Relaxed structures from a DFT study of C on As's site next to a vacancy of As in AlAs (F-43m)

They can include metastable forms and reference structures, such as a clean host or a free molecule. Learned potentials proposed many of the starting structures, and made any amorphous part.

A periodic cell (Al128As126C, charge -2), relaxed in DD-r2SCAN (12.1% exact exchange):
255
Lattice="-11.3351 11.3351 11.3351 11.3351 -11.3351 11.3351 11.3351 11.3351 -11.3351" pbc="T T T"
Al 11.301 10.933 -10.908
Al 11.248 8.918 -8.891
As 12.674 7.316 -7.317
As 9.862 9.938 -7.103
Al 11.356 5.808 -5.81
Al 8.482 8.511 -5.686
As 7.085 4.25 -4.252
As 12.737 4.336 -4.336
As 9.92 7.102 -4.283
As 7.064 9.92 -4.251
As 4.236 7.066 -4.233
As 4.231 12.771 -4.225
Al 8.512 5.674 -2.855
Al 14.169 5.693 -2.873
Al 11.342 8.519 -2.87
Al 8.508 11.34 -2.859
Al 16.997 2.835 -2.837
Al 2.838 5.625 -2.805
Al 5.658 8.497 -2.827
Al 2.821 11.345 -2.815
Al 5.656 14.198 -2.817
Al 2.825 17.152 -2.719
As 12.748 1.448 -1.447
As 18.398 1.413 -1.412
As 4.24 4.198 -1.4
As 9.917 4.251 -1.43
As 15.575 4.268 -1.436
As 1.419 7.064 -1.398
As 7.083 7.075 -1.42
As 12.751 7.096 -1.436
As 4.245 9.92 -1.403
As 9.918 9.918 -1.432
As 1.415 12.772 -1.398
As 7.092 12.758 -1.427
As 4.256 15.628 -1.399
As 1.552 18.678 -1.219
Al 16.98 0.001 0.009
Al 2.829 2.724 0.02
Al 8.493 2.804 -0.021
Al 19.831 2.805 0.019
Al 14.161 2.852 -0.01
Al 0.006 5.629 0.02
Al 5.662 5.637 -0.007
Al 11.334 5.676 -0.012
Al 2.831 8.492 0.014
Al 8.502 8.5 -0.007
Al -0.004 11.345 0.007
Al 5.679 11.343 0.003
Al 11.339 11.328 -0.008
Al 2.842 14.207 0.008
Al 0.057 17.133 0.001
As 4.353 1.353 1.32
As 18.391 -1.417 1.418
As 9.933 1.419 1.41
As 15.568 1.439 1.426
As 21.215 1.38 1.436
As 1.42 4.2 1.416
As 7.108 4.246 1.407
As 18.406 4.249 1.422
As 12.753 4.269 1.419
As 4.257 7.071 1.418
As 9.927 7.096 1.418
As 1.408 9.917 1.426
As 7.097 9.921 1.426
As -1.421 12.768 1.42
As 4.26 12.768 1.416
As 1.425 15.639 1.406
Al 2.959 -0.44 2.277
Al 8.479 -0.017 2.779
Al 14.157 0.014 2.845
Al 0.019 2.743 2.833
Al 5.687 2.781 2.777
Al 11.337 2.844 2.836
Al 2.831 5.631 2.816
Al -2.836 5.652 2.848
Al 8.512 5.668 2.831
Al -0.018 8.495 2.843
Al 5.675 8.493 2.834
Al -2.838 11.344 2.842
Al 2.839 11.345 2.826
Al 0.009 14.209 2.81
Al 5.671 14.199 2.835
Al 2.829 17.14 2.768
Al 19.771 0.035 2.868
Al 16.966 2.874 2.861
Al 14.16 5.693 2.851
Al 11.341 8.511 2.85
Al 8.519 11.335 2.858
As 1.516 1.182 3.999
As 4.283 -1.433 4.165
As 9.917 -1.413 4.235
As 7.109 1.41 4.234
As -1.403 4.214 4.234
As 4.258 4.197 4.206
As 1.413 7.065 4.235
As 4.253 9.919 4.244
As 1.421 12.775 4.229
As -1.413 15.62 4.227
As 4.232 15.657 4.203
As 12.746 -4.288 4.286
As 15.564 -1.418 4.261
As 12.757 1.447 4.276
As 18.359 1.449 4.28
As 9.933 4.265 4.263
As 15.574 4.308 4.3
As -4.251 7.085 4.27
As 7.093 7.079 4.258
As 12.757 7.108 4.278
As -1.438 9.915 4.269
As 9.945 9.927 4.293
As -4.255 12.753 4.269
As 7.088 12.764 4.26
Al 2.811 2.69 5.513
Al 2.826 -2.81 5.559
Al 0.025 0.006 5.565
Al 5.665 -0.021 5.609
Al 5.658 5.632 5.639
Al 2.825 8.491 5.646
Al 0.007 11.347 5.646
Al 2.835 14.22 5.629
Al 8.534 -2.847 5.675
Al 14.16 -2.846 5.684
Al 11.33 0.008 5.667
Al 16.968 0.01 5.687
Al -2.846 2.846 5.673
Al 8.51 2.83 5.659
Al 14.156 2.889 5.717
Al -0.006 5.641 5.654
Al -5.688 5.74 5.748
Al 11.341 5.688 5.698
Al -2.873 8.514 5.718
Al 8.512 8.499 5.691
Al -5.661 11.338 5.727
Al 5.668 11.34 5.669
Al -2.82 14.192 5.654
As 4.237 -4.226 7.032
As 1.419 -1.413 7.032
As -1.401 1.405 7.04
As 4.25 1.393 7.038
As 1.434 4.169 6.997
As 9.939 -4.274 7.106
As 7.095 -1.417 7.064
As 12.744 -1.416 7.094
As 9.932 1.435 7.097
As 7.089 4.245 7.076
As -4.256 4.271 7.098
As -1.412 7.077 7.077
As 4.237 7.06 7.052
As 9.94 7.107 7.125
As 1.418 9.919 7.066
As 7.077 9.918 7.096
As 9.937 12.718 7.132
As -1.397 12.769 7.061
As 4.237 12.778 7.06
As 12.772 4.331 7.161
As -7.059 7.192 7.2
As -4.299 9.902 7.166
As -7.106 12.662 7.203
Al 2.821 5.614 8.445
Al 0.011 14.22 8.448
Al 8.53 -5.709 8.517
Al 5.67 -2.838 8.471
Al 11.344 -2.846 8.521
Al 2.83 -0.012 8.465
Al 8.504 0.003 8.494
Al -0.01 2.832 8.468
Al 5.658 2.817 8.469
Al 11.341 2.873 8.521
Al -2.872 5.722 8.515
Al 8.501 5.673 8.502
Al 0.003 8.497 8.492
Al 5.637 8.491 8.481
Al -2.821 11.345 8.475
Al 2.827 11.349 8.482
Al 8.507 11.313 8.544
Al -5.652 14.139 8.502
Al 11.382 8.513 8.574
Al -5.89 8.776 8.785
Al -8.24 11.081 8.837
As 9.946 -7.148 9.938
As 7.091 -4.263 9.904
As 4.258 -1.415 9.901
As 9.918 -1.417 9.922
As 1.409 1.408 9.895
As 7.094 1.432 9.911
As 4.234 4.223 9.897
As -1.427 4.264 9.897
As 9.953 4.315 9.942
As 1.424 7.052 9.886
As 7.03 7.062 9.896
As -4.297 7.165 9.904
As -1.405 9.917 9.907
As 4.23 9.92 9.909
C -6.989 9.974 9.939
As -4.248 12.708 9.905
As 9.904 9.896 9.964
As -9.914 12.443 10.152
Al -5.823 11.153 11.062
Al 5.664 -5.664 11.332
Al 2.838 -2.83 11.326
Al 8.498 -2.842 11.334
Al 5.675 0.003 11.327
Al -2.819 2.833 11.332
Al 2.826 2.811 11.326
Al 8.515 2.869 11.33
Al 5.636 5.647 11.326
Al -5.633 5.706 11.344
Al 0.006 5.653 11.327
Al -2.836 8.501 11.34
Al 2.823 8.483 11.324
Al 8.447 8.475 11.304
Al 0.006 11.341 11.315
Al -8.083 9.06 11.366
As -1.397 7.076 12.749
As 9.882 7.121 12.737
As -7.038 7.165 12.687
As -4.287 9.937 12.677
As 9.912 -4.266 12.753
As 4.252 -4.241 12.755
As 1.424 -1.416 12.754
As 7.086 -1.417 12.753
As -1.405 1.408 12.756
As 4.251 1.408 12.753
As 1.418 4.229 12.755
As -4.224 4.253 12.751
As 7.068 4.254 12.754
As 4.228 7.063 12.761
As 1.418 9.916 12.751
Al 5.668 -2.827 14.188
Al 2.849 -0.015 14.189
Al 0.022 2.803 14.191
Al 5.662 2.827 14.182
Al -2.792 5.645 14.178
Al 2.829 5.634 14.196
Al 8.494 5.694 14.153
Al -5.594 8.468 14.157
Al 0.009 8.484 14.182
Al 5.645 8.502 14.166
As 4.261 -1.418 15.618
As 1.433 1.389 15.619
As -1.39 4.219 15.609
As 4.232 4.207 15.631
As -4.193 7.062 15.595
As 7.057 7.082 15.584
Al -2.807 2.811 17.037
Al -5.656 5.673 16.99
Al 5.657 5.657 17.008
Al 2.834 -2.819 17.068
Al 0.063 -0.032 17.09
Al 2.848 2.759 17.092
Al 0.023 5.599 17.067
As -4.245 4.244 18.42
As 1.506 -1.396 18.543
As 1.41 4.148 18.519
Al 0.07 2.637 19.997

A periodic cell (Al128As126C, charge +2), relaxed in r2SCAN:
255
Lattice="-11.3575 11.3575 11.3575 11.3575 -11.3575 11.3575 11.3575 11.3575 -11.3575" pbc="T T T"
As 9.901 12.795 -9.892
As 9.951 9.872 -7.197
Al 8.489 8.498 -5.701
Al 14.116 8.51 -5.694
Al 11.349 11.277 -5.694
Al 8.512 14.184 -5.685
Al 5.663 17.028 -5.665
As 9.934 7.095 -4.281
As 15.581 7.102 -4.297
As 7.099 9.935 -4.274
As 9.94 12.742 -4.297
As 7.095 15.607 -4.259
As 12.765 9.926 -4.245
As 4.226 18.448 -4.225
Al 8.517 5.679 -2.847
Al 14.186 5.675 -2.847
Al 5.677 8.517 -2.848
Al 11.336 8.497 -2.831
Al 8.514 11.347 -2.847
Al 2.832 11.361 -2.834
Al 5.671 14.193 -2.838
As 1.455 1.44 -1.436
As 7.106 1.426 -1.428
As 18.455 1.405 -1.406
As 4.265 4.267 -1.428
As 9.941 4.262 -1.427
As 15.612 4.256 -1.426
As 7.101 7.102 -1.427
As 12.775 7.093 -1.421
As 4.259 9.939 -1.426
As 9.932 9.936 -1.421
As 7.095 12.773 -1.426
As 4.244 15.616 -1.406
Al 3.145 19.536 -0.324
Al 11.364 0.001 -0.002
Al 8.532 2.843 -0.002
Al 14.206 2.824 -0.001
Al 2.827 2.905 0.007
Al 19.836 2.872 -0.005
Al 5.682 5.693 -0.002
Al 11.36 5.672 0.003
Al 17.02 5.685 -0.008
Al 2.84 8.525 -0.002
Al 8.511 8.521 0.003
Al 14.19 8.517 0
Al -0.009 11.358 0.01
Al 5.663 11.367 -0.001
Al 11.355 11.351 0
Al 2.787 14.223 0.009
Al 8.524 14.181 -0.008
Al 5.711 16.997 -0.005
Al -0.293 17.218 0.3
As 7.139 -1.421 1.42
As 12.776 -1.418 1.421
As 9.946 1.426 1.419
As 15.635 1.393 1.415
As 4.296 1.457 1.372
As 12.785 4.25 1.417
As 1.418 4.3 1.42
As 7.116 4.277 1.409
As 18.435 4.272 1.43
As 4.264 7.107 1.419
As 9.942 7.103 1.417
As 15.609 7.098 1.421
As 1.42 9.937 1.421
As 7.088 9.946 1.417
As 4.231 12.796 1.415
As 9.937 12.77 1.421
As 7.11 15.597 1.43
As 1.326 15.66 1.4
As 4.276 18.42 1.466
Al 11.361 -2.836 2.842
Al 19.81 -0.054 2.832
Al 14.195 -0.001 2.843
Al 11.364 2.845 2.846
Al 17.023 2.831 2.841
Al 0.001 2.896 2.821
Al 8.53 5.692 2.849
Al 14.194 5.674 2.838
Al 0.002 8.522 2.842
Al 5.683 8.525 2.846
Al 11.361 8.522 2.839
Al 2.837 11.356 2.843
Al 8.513 11.355 2.838
Al 5.67 14.184 2.841
Al 2.784 16.972 2.832
Al 17.036 -2.852 2.852
Al 8.546 0.012 2.852
Al 5.725 2.886 2.857
Al 2.851 5.707 2.852
Al -0.013 14.197 2.852
Al -0.565 19.311 2.869
Al 3.181 0.342 3.166
As -1.453 15.672 4.184
As 1.353 18.469 4.16
As 4.278 -1.466 4.275
As 9.947 -1.412 4.272
As 15.612 -1.424 4.258
As 1.373 1.439 4.275
As 7.105 1.422 4.265
As 12.777 1.424 4.266
As 18.451 1.41 4.254
As -1.428 4.263 4.262
As 4.261 4.266 4.265
As 9.939 4.262 4.265
As 15.609 4.256 4.266
As 1.427 7.108 4.273
As 7.101 7.1 4.265
As 12.773 7.093 4.259
As -1.422 9.937 4.258
As 4.262 9.938 4.266
As 9.932 9.934 4.259
As 1.415 12.773 4.258
As 7.095 12.77 4.265
As 4.249 15.612 4.254
Al -2.84 14.231 5.638
Al 8.526 -2.839 5.678
Al 14.194 -2.839 5.678
Al 5.711 0.008 5.713
Al 11.36 0.018 5.701
Al 17.022 -0.004 5.678
Al 8.527 2.85 5.698
Al 14.19 2.842 5.691
Al 2.847 2.872 5.713
Al 0 5.688 5.678
Al 5.689 5.688 5.698
Al 11.35 5.688 5.689
Al -2.836 8.514 5.671
Al 2.857 8.521 5.701
Al 8.526 8.511 5.689
Al 14.2 8.506 5.667
Al 0 11.355 5.678
Al 5.681 11.352 5.691
Al 11.345 11.362 5.667
Al 2.835 14.184 5.678
Al 8.509 14.182 5.693
Al -0.021 17.008 5.657
Al 5.666 17.031 5.672
As 9.937 -4.261 7.1
As 15.638 -4.262 7.071
As 7.107 -1.431 7.108
As 12.777 -1.418 7.101
As 4.255 1.417 7.098
As 9.943 1.446 7.131
As 15.61 1.42 7.103
As 1.408 4.268 7.108
As 7.102 4.263 7.111
As 12.756 4.261 7.114
As -1.422 7.098 7.1
As 4.285 7.104 7.131
As 9.934 7.096 7.124
As -4.251 9.948 7.088
As 1.421 9.938 7.101
As 7.099 9.917 7.114
As 12.768 9.93 7.08
As 9.929 12.745 7.132
As -7.097 12.78 7.095
As -1.423 12.8 7.071
As 4.259 12.771 7.103
As -4.257 15.619 7.089
As 1.417 15.617 7.083
As 7.089 15.614 7.098
Al 11.342 -8.485 8.485
Al 8.504 -5.673 8.51
Al 14.208 -5.664 8.501
Al 5.653 -2.842 8.504
Al 11.355 -2.833 8.516
Al 2.838 -0.001 8.527
Al 8.523 0.007 8.528
Al -0.003 2.815 8.504
Al 5.682 2.843 8.526
Al -2.834 5.665 8.51
Al 2.845 5.684 8.528
Al -5.646 8.503 8.485
Al 0.006 8.516 8.516
Al 11.369 8.53 8.512
Al -2.825 11.369 8.501
Al 2.843 11.35 8.524
Al -5.674 14.202 8.509
Al -0.002 14.196 8.509
Al 5.674 14.19 8.519
Al 11.341 2.882 8.58
Al 8.511 5.672 8.559
Al 14.148 5.662 8.556
Al 5.72 8.503 8.58
Al 8.501 11.31 8.556
As 9.931 -7.094 9.938
As 7.081 -4.257 9.926
As 12.784 -4.254 9.927
As 4.254 -1.423 9.937
As 9.936 -1.422 9.941
As 1.416 1.415 9.937
As 7.094 1.416 9.938
As 12.766 1.421 9.946
As -1.419 4.243 9.926
As 4.255 4.255 9.938
As -4.255 7.092 9.938
As 1.417 7.097 9.941
As -1.415 9.945 9.927
As 4.26 9.927 9.946
As -7.078 9.974 9.921
As 1.42 12.778 9.932
As 9.945 4.327 10.02
As 7.166 7.106 10.02
As 12.642 7.065 10.034
As 9.904 9.803 10.034
Al 11.017 11.663 11.033
Al 11.345 -5.65 11.343
Al -2.811 8.506 11.343
Al 8.504 -2.835 11.351
Al 5.676 0 11.359
Al 2.839 2.837 11.359
Al 8.509 2.846 11.352
Al 0.003 5.666 11.351
Al 5.685 5.67 11.352
Al 2.84 8.51 11.368
Al -5.614 11.346 11.364
Al 5.704 11.306 11.367
Al 8.7 8.225 11.657
As 9.928 -4.252 12.779
As 1.423 -1.416 12.778
As 7.092 -1.422 12.778
As 4.271 1.432 12.78
As 9.929 1.423 12.778
As 1.417 4.253 12.778
As 7.124 4.285 12.772
C 9.857 7.018 12.799
As -1.413 7.089 12.779
As 4.261 7.09 12.778
As 7.141 9.845 12.757
Al 8.66 5.822 13.955
Al 8.506 -5.668 14.2
Al 5.675 -2.841 14.195
Al 2.845 0.007 14.193
Al 8.516 -0.001 14.192
Al -0.003 2.836 14.195
Al 5.701 2.862 14.193
Al -2.829 5.668 14.2
Al 2.838 5.678 14.192
Al -5.623 8.52 14.178
As 7.153 7.066 15.542
As 7.082 -4.261 15.63
As 4.257 -1.421 15.617
As 1.418 1.419 15.617
As 7.1 1.423 15.61
As -1.422 4.243 15.63
As 4.262 4.261 15.61
As -4.255 7.091 15.619
As 1.419 7.097 15.615
Al 5.681 0.003 17.023
Al 2.842 2.842 17.023
Al -0.005 5.683 17.029
Al 5.712 5.679 16.996
As 1.429 4.267 18.445
Al 2.827 -0.012 19.82

A periodic cell (Al128As126C, charge -2), relaxed in r2SCAN:
255
Lattice="-11.3575 11.3575 11.3575 11.3575 -11.3575 11.3575 11.3575 11.3575 -11.3575" pbc="T T T"
Al 11.333 10.955 -10.926
Al 11.274 8.936 -8.904
As 12.699 7.328 -7.329
As 9.883 9.958 -7.116
Al 11.378 5.817 -5.819
Al 8.5 8.528 -5.697
As 7.099 4.259 -4.26
As 12.762 4.343 -4.344
As 9.94 7.116 -4.291
As 7.078 9.94 -4.259
As 4.245 7.081 -4.242
As 4.24 12.796 -4.234
Al 8.529 5.685 -2.86
Al 14.197 5.703 -2.878
Al 11.365 8.535 -2.875
Al 8.525 11.363 -2.864
Al 17.031 2.84 -2.842
Al 2.844 5.637 -2.811
Al 5.669 8.514 -2.833
Al 2.827 11.367 -2.821
Al 5.667 14.226 -2.822
Al 2.831 17.184 -2.727
As 18.436 1.415 -1.414
As 12.773 1.45 -1.449
As 4.248 4.207 -1.404
As 9.936 4.259 -1.432
As 15.606 4.276 -1.438
As 1.422 7.079 -1.401
As 7.097 7.089 -1.423
As 12.776 7.11 -1.439
As 4.254 9.94 -1.406
As 9.937 9.937 -1.434
As 1.417 12.797 -1.402
As 7.106 12.783 -1.429
As 4.264 15.659 -1.402
As 1.556 18.713 -1.223
Al 17.015 0.001 0.009
Al 2.834 2.731 0.019
Al 8.508 2.809 -0.021
Al 19.872 2.81 0.02
Al 14.19 2.857 -0.01
Al 0.006 5.641 0.02
Al 5.673 5.648 -0.007
Al 11.356 5.687 -0.012
Al 2.837 8.509 0.013
Al 8.519 8.517 -0.006
Al -0.004 11.367 0.007
Al 5.69 11.365 0.003
Al 11.362 11.35 -0.008
Al 2.847 14.234 0.007
Al 0.058 17.166 0.001
As 4.356 1.352 1.323
As 18.43 -1.419 1.421
As 9.952 1.422 1.413
As 15.599 1.441 1.428
As 21.261 1.382 1.439
As 1.423 4.209 1.419
As 7.121 4.253 1.41
As 12.778 4.277 1.422
As 18.444 4.257 1.425
As 4.266 7.085 1.421
As 9.946 7.109 1.421
As 1.411 9.937 1.429
As 7.111 9.941 1.429
As -1.424 12.793 1.422
As 4.268 12.793 1.419
As 1.428 15.669 1.409
Al 2.952 -0.444 2.277
Al 8.494 -0.017 2.785
Al 0.019 2.75 2.84
Al 5.695 2.785 2.782
Al 11.359 2.849 2.841
Al 2.837 5.643 2.822
Al 8.528 5.678 2.836
Al -0.018 8.512 2.849
Al 5.686 8.51 2.84
Al -2.844 11.366 2.848
Al 2.845 11.368 2.832
Al 0.009 14.236 2.816
Al 5.682 14.227 2.841
Al 2.834 17.173 2.774
Al 14.186 0.013 2.85
Al 19.812 0.036 2.873
Al 17.001 2.879 2.867
Al -2.842 5.664 2.854
Al 14.188 5.704 2.856
Al 11.363 8.527 2.856
Al 8.536 11.357 2.864
As 1.518 1.187 4.01
As 4.286 -1.435 4.17
As 9.936 -1.415 4.243
As 7.121 1.412 4.242
As -1.407 4.223 4.244
As 4.266 4.205 4.215
As 1.416 7.079 4.244
As 1.424 12.8 4.238
As -1.416 15.651 4.236
As 4.241 15.687 4.211
As 12.771 -4.296 4.294
As 15.596 -1.421 4.269
As 12.782 1.45 4.284
As 18.397 1.451 4.288
As 9.952 4.272 4.271
As 15.605 4.316 4.308
As -4.26 7.099 4.278
As 7.107 7.093 4.266
As 12.782 7.122 4.286
As -1.441 9.935 4.278
As 4.262 9.939 4.253
As 9.965 9.946 4.302
As -4.264 12.779 4.277
As 7.103 12.789 4.269
Al 2.816 2.697 5.526
Al 2.832 -2.816 5.571
Al 0.024 0.007 5.578
Al 5.673 -0.022 5.618
Al 2.841 14.247 5.641
Al 8.549 -2.852 5.686
Al 14.189 -2.852 5.695
Al 11.352 0.008 5.678
Al 17.003 0.011 5.698
Al 8.525 2.835 5.669
Al -2.851 2.852 5.685
Al 14.184 2.894 5.727
Al 5.669 5.643 5.65
Al -0.006 5.653 5.666
Al 11.363 5.699 5.708
Al -2.879 8.531 5.729
Al 2.831 8.508 5.658
Al 8.529 8.516 5.703
Al -5.672 11.361 5.738
Al 0.007 11.37 5.658
Al 5.68 11.362 5.681
Al -2.826 14.219 5.666
Al -5.699 5.751 5.758
As 4.246 -4.235 7.047
As 1.421 -1.416 7.047
As 1.436 4.179 7.012
As 9.959 -4.282 7.12
As 7.107 -1.419 7.076
As 12.77 -1.418 7.108
As -1.404 1.409 7.056
As 4.258 1.396 7.053
As 9.951 1.438 7.11
As -4.265 4.279 7.113
As 7.103 4.254 7.09
As -1.415 7.092 7.092
As 4.246 7.075 7.067
As 9.959 7.121 7.139
As 1.421 9.939 7.081
As 7.092 9.938 7.111
As 9.957 12.744 7.146
As -1.401 12.794 7.075
As 4.247 12.802 7.074
As 12.797 4.339 7.174
As -7.073 7.206 7.213
As -4.308 9.922 7.18
As -7.12 12.688 7.216
Al 8.547 -5.72 8.534
Al 11.367 -2.851 8.537
Al 5.681 -2.843 8.488
Al 2.836 -0.012 8.482
Al 8.52 0.003 8.51
Al -0.011 2.839 8.486
Al 5.669 2.823 8.486
Al 11.363 2.878 8.537
Al 2.827 5.626 8.463
Al -2.878 5.733 8.532
Al 8.518 5.685 8.518
Al 0.003 8.515 8.509
Al 5.649 8.508 8.499
Al -2.827 11.368 8.493
Al 2.833 11.372 8.499
Al -5.663 14.167 8.519
Al 0.011 14.247 8.465
Al 11.405 8.529 8.59
Al 8.527 11.335 8.563
Al -5.902 8.794 8.801
Al -8.256 11.104 8.853
As 7.105 -4.272 9.923
As 4.266 -1.418 9.921
As 9.937 -1.419 9.941
As 1.412 1.411 9.915
As 7.108 1.435 9.93
As 4.243 4.232 9.916
As -1.43 4.273 9.918
As 1.427 7.067 9.906
As 7.045 7.077 9.917
As -4.307 7.18 9.924
As -1.409 9.937 9.927
As 4.24 9.94 9.929
As -4.259 12.732 9.926
As 9.967 -7.162 9.958
As 9.973 4.323 9.962
As 9.929 9.917 9.987
C -7.003 9.993 9.957
As -9.932 12.47 10.169
Al -5.837 11.174 11.084
Al 2.843 -2.835 11.349
Al 5.686 0.003 11.35
Al 2.832 2.817 11.349
Al 5.648 5.659 11.349
Al 2.829 8.5 11.347
Al 8.466 8.493 11.327
Al 0.006 11.363 11.338
Al 5.676 -5.675 11.355
Al 8.515 -2.847 11.357
Al -2.824 2.839 11.355
Al 8.532 2.874 11.353
Al -5.645 5.717 11.366
Al 0.006 5.665 11.35
Al -2.842 8.518 11.363
Al -8.1 9.075 11.383
As -7.054 7.18 12.712
As -4.297 9.956 12.702
As 4.261 -4.25 12.78
As 9.931 -4.274 12.778
As 1.427 -1.419 12.779
As 7.1 -1.419 12.779
As -1.408 1.411 12.781
As 4.26 1.411 12.779
As 1.421 4.238 12.78
As -4.233 4.261 12.777
As 7.083 4.263 12.779
As -1.401 7.091 12.774
As 4.237 7.078 12.786
As 9.904 7.136 12.763
As 1.421 9.935 12.777
Al 5.679 -2.833 14.215
Al 2.854 -0.015 14.217
Al 0.022 2.809 14.219
Al 5.674 2.833 14.209
Al 2.835 5.646 14.224
Al -2.798 5.656 14.206
Al 8.512 5.706 14.181
Al -5.608 8.485 14.184
Al 0.008 8.501 14.21
Al 5.657 8.519 14.193
As 4.269 -1.42 15.649
As 1.436 1.392 15.65
As -1.393 4.228 15.64
As -4.203 7.077 15.626
As 7.073 7.096 15.615
As 4.241 4.215 15.661
Al -5.667 5.685 17.024
Al 5.669 5.669 17.042
Al 2.839 -2.825 17.101
Al 0.063 -0.032 17.123
Al -2.813 2.816 17.07
Al 2.854 2.765 17.125
Al 0.023 5.611 17.1
As -4.254 4.253 18.457
As 1.509 -1.398 18.58
As 1.413 4.158 18.554
Al 0.07 2.644 20.035
